Relaxed structures: Cd4As2S

Films of Cd4As2S with (11-20) faces were cut to different thicknesses. Each has the bulk's composition, and bare surfaces. The in-plane lattice was held at the bulk's, and all atoms relaxed.

The (11-20) surface of Cd4As2S (P3m1), 4.4 Å film, relaxed in PBEsol:
14
Lattice="11.6449 0 0 0 7.7031 0 0 0 15.2233" pbc="T T F"
As 9.068 1.058 6.012
As 5.765 6.664 6.007
Cd 11.474 1.162 6.643
S 2.199 1.175 6.751
Cd 3.39 6.69 7.07
Cd 8.6 6.651 7.378
Cd 6.083 0.994 7.48
Cd 6.083 4.846 7.744
Cd 8.6 2.799 7.845
Cd 3.39 2.839 8.153
S 2.199 5.026 8.472
Cd 11.474 5.013 8.58
As 5.765 2.812 9.216
As 9.068 4.909 9.211

The (11-20) surface of Cd4As2S (P3m1), 6.7 Å film, relaxed in PBEsol:
21
Lattice="11.6449 0 0 0 7.7031 0 0 0 17.4467" pbc="T T F"
As 9.033 1.091 6.192
As 5.81 6.519 6.184
Cd 11.481 1.115 6.646
S 2.205 1.308 6.678
Cd 6.127 1.223 6.985
Cd 8.547 6.414 7.01
Cd 3.392 6.848 7.027
Cd 8.848 1.823 8.723
Cd 3.121 2.594 8.723
As 5.702 3.047 8.723
As 9.113 4.545 8.723
Cd 11.537 5.088 8.723
S 2.285 5.188 8.723
Cd 5.942 5.711 8.723
Cd 8.547 6.414 10.437
Cd 3.392 6.848 10.419
Cd 6.127 1.223 10.462
Cd 11.481 1.115 10.801
S 2.205 1.308 10.768
As 9.033 1.091 11.255
As 5.81 6.519 11.263

The (11-20) surface of Cd4As2S (P3m1), 8.9 Å film, relaxed in PBEsol:
28
Lattice="11.6449 0 0 0 7.7031 0 0 0 19.67" pbc="T T F"
As 9.027 1.141 6.039
As 5.789 6.54 6.059
Cd 11.421 1.114 6.708
S 2.15 1.209 6.893
Cd 6.078 1.118 7.135
Cd 8.554 6.59 7.144
Cd 3.441 6.78 7.13
Cd 8.701 2.201 8.444
Cd 6.006 5.466 8.462
Cd 3.18 2.581 8.748
S 2.326 5.114 8.753
Cd 11.583 5.092 8.778
As 5.777 2.908 8.919
As 9.128 4.781 8.906
As 9.128 0.93 10.764
As 5.777 6.76 10.751
Cd 11.583 1.241 10.892
S 2.326 1.263 10.917
Cd 3.18 6.433 10.922
Cd 6.006 1.615 11.208
Cd 8.701 6.053 11.226
Cd 8.554 2.738 12.526
Cd 3.441 2.929 12.54
Cd 6.078 4.97 12.535
S 2.15 5.061 12.777
Cd 11.421 4.965 12.962
As 5.789 2.689 13.611
As 9.027 4.993 13.631

The (11-20) surface of Cd4As2S (P3m1), 11.1 Å film, relaxed in PBEsol:
35
Lattice="11.6449 0 0 0 7.7031 0 0 0 21.8933" pbc="T T F"
As 9.006 1.133 6.121
As 5.739 6.52 6.132
Cd 11.402 1.117 6.783
S 2.128 1.25 6.974
Cd 6.084 1.181 6.987
Cd 8.515 6.512 7.039
Cd 3.419 6.83 7.235
Cd 8.676 2.031 8.603
Cd 6.014 5.604 8.607
As 5.789 3.001 8.732
As 9.129 4.653 8.713
Cd 3.204 2.621 8.832
Cd 11.566 5.086 8.793
S 2.316 5.161 8.9
As 9.144 0.869 10.947
Cd 11.608 1.167 10.947
S 2.354 1.307 10.947
Cd 6.096 1.677 10.947
Cd 8.63 5.967 10.947
Cd 3.247 6.498 10.947
As 5.85 6.782 10.947
S 2.316 5.161 12.993
Cd 3.204 2.621 13.061
Cd 11.566 5.086 13.1
As 5.789 3.001 13.162
As 9.129 4.653 13.181
Cd 8.676 2.031 13.291
Cd 6.014 5.604 13.286
Cd 3.419 6.83 14.659
S 2.128 1.25 14.919
Cd 6.084 1.181 14.906
Cd 8.515 6.512 14.855
Cd 11.402 1.117 15.11
As 9.006 1.133 15.772
As 5.739 6.52 15.761
